Relaxed structures: Ni(001) on Y2Si2O7(110) (thortveitite structure)

The metal film is strained to fit the substrate, and the learned potential PET-MAD placed it. DFT then relaxed the substrate's upper half and the film's two nearest planes, with the rest of the film rigid.

The substrate's slab alone (42 O, 12 Si and 12 Y atoms), relaxed in r2SCAN+rVV10:
66
Lattice="-0.6993 5.6046 0 -14.1508 0 0 0 0 27.7474" pbc="T T F"
O -13.883 0.73 5.5
O -9.166 0.73 5.5
O -4.449 0.73 5.5
O -12.357 3.027 5.726
O -7.64 3.027 5.726
O -2.923 3.027 5.726
Y -11.384 4.925 6.073
Y -6.667 4.925 6.073
Y -1.95 4.925 6.073
Si -13.034 1.747 6.428
Si -8.317 1.747 6.428
Si -3.6 1.747 6.428
O -11.913 0.748 7.148
O -7.196 0.748 7.148
O -2.479 0.748 7.148
O -13.953 2.3 7.691
O -9.236 2.3 7.691
O -4.519 2.3 7.691
O -10.73 4.511 8.093
O -6.013 4.511 8.093
O -1.296 4.511 8.093
Si -9.861 3.315 8.805
Si -5.144 3.315 8.805
Si -0.427 3.315 8.805
Y -11.519 0.303 9.303
Y -6.802 0.303 9.303
Y -2.085 0.303 9.303
O -10.81 2.366 9.723
O -6.093 2.366 9.723
O -1.376 2.366 9.723
O -13.405 4.018 9.692
O -8.688 4.018 9.692
O -3.972 4.018 9.692
O -12.956 1.028 10.86
O -8.239 1.028 10.86
O -3.522 1.028 10.86
O -11.101 5.043 11.071
O -6.384 5.043 11.071
O -1.667 5.043 11.071
Y -12.248 3.099 11.366
Y -7.531 3.099 11.366
Y -2.814 3.099 11.366
Si -13.88 0.13 11.861
Si -9.163 0.13 11.861
Si -4.446 0.13 11.861
O -13.703 4.55 12.581
O -8.986 4.55 12.581
O -4.269 4.55 12.581
O -9.701 1.224 12.953
O -4.984 1.224 12.953
O -0.267 1.224 12.953
O -11.791 2.7 13.512
O -7.074 2.7 13.512
O -2.357 2.7 13.512
Si -10.641 1.729 14.223
Si -5.925 1.729 14.223
Si -1.208 1.729 14.223
Y -13 4.149 14.583
Y -8.283 4.149 14.583
Y -3.566 4.149 14.583
O -11.289 0.423 14.91
O -6.572 0.424 14.91
O -1.855 0.423 14.91
O -9.815 2.751 15.164
O -5.098 2.751 15.164
O -0.381 2.751 15.164

The strained film alone (52 Ni atoms), relaxed in r2SCAN+rVV10:
52
Lattice="-0.6993 5.6046 0 -14.1508 0 0 0 0 27.7474" pbc="T T F"
Ni -8.853 0.16 17.512
Ni -3.464 0.591 17.512
Ni -12.226 1.022 17.512
Ni -6.837 1.453 17.512
Ni -1.448 1.884 17.512
Ni -10.21 2.315 17.512
Ni -4.822 2.746 17.512
Ni -13.584 3.178 17.512
Ni -8.195 3.609 17.512
Ni -2.806 4.04 17.512
Ni -11.568 4.471 17.512
Ni -6.179 4.902 17.512
Ni -0.79 5.333 17.512
Ni -1.778 0.16 19.163
Ni -10.54 0.591 19.163
Ni -5.151 1.022 19.163
Ni -13.913 1.453 19.163
Ni -8.524 1.884 19.163
Ni -3.135 2.315 19.163
Ni -11.897 2.746 19.163
Ni -6.508 3.178 19.163
Ni -1.119 3.609 19.163
Ni -9.881 4.04 19.163
Ni -4.492 4.471 19.163
Ni -13.255 4.902 19.163
Ni -7.866 5.333 19.163
Ni -8.854 0.159 20.912
Ni -3.465 0.59 20.912
Ni -12.227 1.021 20.912
Ni -6.838 1.452 20.912
Ni -1.449 1.883 20.912
Ni -10.211 2.314 20.912
Ni -4.823 2.745 20.912
Ni -13.585 3.176 20.912
Ni -8.196 3.608 20.912
Ni -2.807 4.039 20.912
Ni -11.569 4.47 20.912
Ni -6.18 4.901 20.912
Ni -0.791 5.332 20.912
Ni -1.778 0.159 22.645
Ni -10.54 0.59 22.645
Ni -5.152 1.021 22.645
Ni -13.914 1.452 22.645
Ni -8.525 1.883 22.645
Ni -3.136 2.314 22.645
Ni -11.898 2.745 22.645
Ni -6.509 3.177 22.645
Ni -1.12 3.608 22.645
Ni -9.882 4.039 22.645
Ni -4.494 4.47 22.645
Ni -13.256 4.901 22.645
Ni -7.867 5.332 22.645
